Relaxed structures: P63/mmc C(0001) on R-3 CaPdF6(01-12)

16 cells of C(0001) on 3 of CaPdF6(01-12), with [11-20] along [2-1-10]; the film is strained by +3.0% and +0.6% in the plane and +0.4% along its normal. The learned potential PET-MAD placed the film on the substrate, for up to three pairs of terminations. DFT then relaxed up to 6 Å on each side of the interface, with the rest of the substrate held and the rest of the film rigid, and the same atoms of each slab alone.

The interface (C128Ca15F90Pd15), relaxed in r2SCAN+rVV10:
248
Lattice="5.058 0 0 0 17.1128 0 0 0 44.8" pbc="T T F"
F 3.435 5.679 6.57
F 3.435 11.383 6.57
F 3.435 17.087 6.57
F 1.038 0.579 7.587
F 1.858 3.657 7.562
F 1.038 6.283 7.587
F 1.858 9.361 7.562
F 1.038 11.988 7.587
F 1.858 15.066 7.562
Pd 2.579 5.327 8.203
Pd 2.579 11.031 8.203
Pd 2.579 16.736 8.203
Ca 0.094 2.443 8.33
Ca 0.094 8.148 8.33
Ca 0.094 13.852 8.33
F 3.281 1.287 8.846
F 4.114 4.363 8.814
F 3.281 6.991 8.846
F 4.114 10.067 8.814
F 3.281 12.695 8.846
F 4.114 15.772 8.814
F 1.732 4.961 9.918
F 1.732 10.665 9.918
F 1.732 16.369 9.918
F 0.887 2.137 10.36
F 0.887 7.841 10.36
F 0.887 13.546 10.36
F 4.367 0.155 11.405
F 3.529 2.762 11.355
F 4.367 5.86 11.405
F 3.529 8.467 11.355
F 4.367 11.564 11.405
F 3.529 14.171 11.355
Pd 0 1.829 12.027
Ca 2.529 4.681 12.027
Pd 0 7.533 12.027
Ca 2.529 10.385 12.027
Pd 0 13.237 12.027
Ca 2.529 16.09 12.027
F 0.689 3.507 12.64
F 0.689 9.211 12.64
F 0.689 14.915 12.64
F 1.544 0.909 12.687
F 1.544 6.614 12.687
F 1.544 12.318 12.687
F 4.203 1.52 13.712
F 4.203 7.224 13.712
F 4.203 12.928 13.712
F 3.384 4.38 14.106
F 3.384 10.085 14.106
F 3.384 15.789 14.106
F 0.985 4.991 15.13
F 0.985 10.695 15.13
F 0.985 16.399 15.13
F 1.84 2.394 15.178
F 1.84 8.098 15.178
F 1.84 13.802 15.178
Ca 0 1.219 15.79
Pd 2.529 4.071 15.79
Ca 0 6.924 15.79
Pd 2.529 9.776 15.79
Ca 0 12.628 15.79
Pd 2.529 15.48 15.79
F 3.218 0.045 16.403
F 3.218 5.749 16.403
F 3.218 11.453 16.403
F 4.073 3.152 16.45
F 4.073 8.856 16.45
F 4.073 14.56 16.45
F 1.674 3.762 17.475
F 1.674 9.467 17.475
F 1.674 15.171 17.475
F 0.855 0.919 17.869
F 0.855 6.623 17.869
F 0.855 12.327 17.869
F 3.514 1.529 18.893
F 4.369 4.636 18.941
F 3.514 7.234 18.893
F 4.369 10.34 18.941
F 3.514 12.938 18.893
F 4.369 16.045 18.941
Pd 0 0.6 19.552
Ca 2.56 3.453 19.599
Pd 5.057 6.303 19.553
Ca 2.561 9.157 19.599
Pd 0.002 12.009 19.552
Ca 2.565 14.86 19.606
F 0.734 2.255 20.194
F 0.736 7.955 20.2
F 0.735 13.665 20.198
F 1.468 5.307 20.375
F 1.469 11.008 20.378
F 1.472 16.717 20.365
F 4.111 0.316 21.191
F 4.11 6.013 21.193
F 4.112 11.724 21.192
F 3.576 3.166 21.648
F 3.588 8.867 21.643
F 3.605 14.612 21.672
F 2.122 1.085 22.842
F 2.14 6.801 22.849
F 2.143 12.517 22.795
F 1.322 3.697 22.937
F 1.34 9.409 22.933
F 1.333 15.117 22.947
Ca 0.248 5.609 22.976
Ca 0.264 11.319 22.967
Ca 0.225 17.007 22.986
Pd 2.905 2.742 23.431
Pd 2.925 8.457 23.433
Pd 2.915 14.155 23.44
F 4.482 1.76 23.922
F 4.504 7.476 23.918
F 4.488 13.165 23.923
F 3.708 4.389 24.044
F 3.722 10.109 24.036
F 3.708 15.792 24.097
F 2.228 2.392 25.147
F 2.205 13.768 25.134
F 2.259 8.125 25.155
C 1.125 0.169 27.687
C 3.654 0.172 27.689
C 1.126 1.6 27.701
C 3.655 1.602 27.7
C 2.39 2.311 27.711
C 4.92 2.311 27.697
C 2.39 3.74 27.711
C 4.92 3.741 27.695
C 1.127 4.447 27.7
C 3.654 4.448 27.7
C 1.127 5.878 27.702
C 3.654 5.879 27.696
C 2.392 6.587 27.706
C 4.92 6.587 27.694
C 2.389 8.017 27.712
C 4.918 8.018 27.7
C 1.125 8.727 27.703
C 3.654 8.727 27.702
C 1.125 10.157 27.689
C 3.656 10.156 27.684
C 2.391 10.866 27.682
C 4.919 10.867 27.679
C 2.391 12.296 27.681
C 4.92 12.298 27.682
C 1.127 13.006 27.684
C 3.655 13.005 27.682
C 1.125 14.436 27.681
C 3.653 14.435 27.684
C 2.389 15.144 27.684
C 4.918 15.143 27.681
C 2.391 16.573 27.686
C 4.918 16.573 27.682
C 2.392 0.969 31.077
C 4.92 0.974 31.079
C 1.128 1.678 31.083
C 3.654 1.68 31.079
C 1.128 3.108 31.082
C 3.658 3.111 31.084
C 2.391 3.821 31.079
C 4.923 3.821 31.08
C 2.392 5.251 31.083
C 4.919 5.251 31.081
C 1.127 5.961 31.082
C 3.655 5.963 31.085
C 1.127 7.392 31.076
C 3.657 7.393 31.081
C 2.392 8.098 31.08
C 4.921 8.101 31.076
C 2.391 9.528 31.083
C 4.919 9.531 31.079
C 1.126 10.236 31.075
C 3.655 10.238 31.078
C 1.126 11.666 31.073
C 3.657 11.668 31.071
C 2.391 12.376 31.075
C 4.92 12.379 31.073
C 2.391 13.806 31.075
C 4.919 13.809 31.076
C 1.127 14.516 31.076
C 3.655 14.519 31.071
C 1.127 15.946 31.077
C 3.658 15.95 31.073
C 2.391 16.652 31.074
C 4.922 16.657 31.077
C 1.132 0.132 34.434
C 3.661 0.132 34.434
C 1.132 1.56 34.434
C 3.661 1.56 34.434
C 2.397 2.271 34.434
C 4.926 2.271 34.434
C 2.397 3.7 34.434
C 4.926 3.7 34.434
C 1.132 4.41 34.434
C 3.661 4.41 34.434
C 1.132 5.839 34.434
C 3.661 5.839 34.434
C 2.397 6.549 34.434
C 4.926 6.549 34.434
C 2.397 7.978 34.434
C 4.926 7.978 34.434
C 1.132 8.688 34.434
C 3.661 8.688 34.434
C 1.132 10.117 34.434
C 3.661 10.117 34.434
C 2.397 10.827 34.434
C 4.926 10.827 34.434
C 2.397 12.256 34.434
C 4.926 12.256 34.434
C 1.132 12.966 34.434
C 3.661 12.966 34.434
C 1.132 14.395 34.434
C 3.661 14.395 34.434
C 2.397 15.106 34.434
C 4.926 15.106 34.434
C 2.397 16.534 34.434
C 4.926 16.534 34.434
C 2.377 0.914 37.966
C 4.906 0.914 37.966
C 1.112 1.625 37.966
C 3.641 1.625 37.966
C 1.112 3.053 37.966
C 3.641 3.053 37.966
C 2.377 3.764 37.966
C 4.906 3.764 37.966
C 2.377 5.192 37.966
C 4.906 5.192 37.966
C 1.112 5.903 37.966
C 3.641 5.903 37.966
C 1.112 7.332 37.966
C 3.641 7.332 37.966
C 2.377 8.042 37.966
C 4.906 8.042 37.966
C 2.377 9.471 37.966
C 4.906 9.471 37.966
C 1.112 10.181 37.966
C 3.641 10.181 37.966
C 1.112 11.61 37.966
C 3.641 11.61 37.966
C 2.377 12.32 37.966
C 4.906 12.32 37.966
C 2.377 13.749 37.966
C 4.906 13.749 37.966
C 1.112 14.459 37.966
C 3.641 14.459 37.966
C 1.112 15.888 37.966
C 3.641 15.888 37.966
C 2.377 16.598 37.966
C 4.906 16.598 37.966
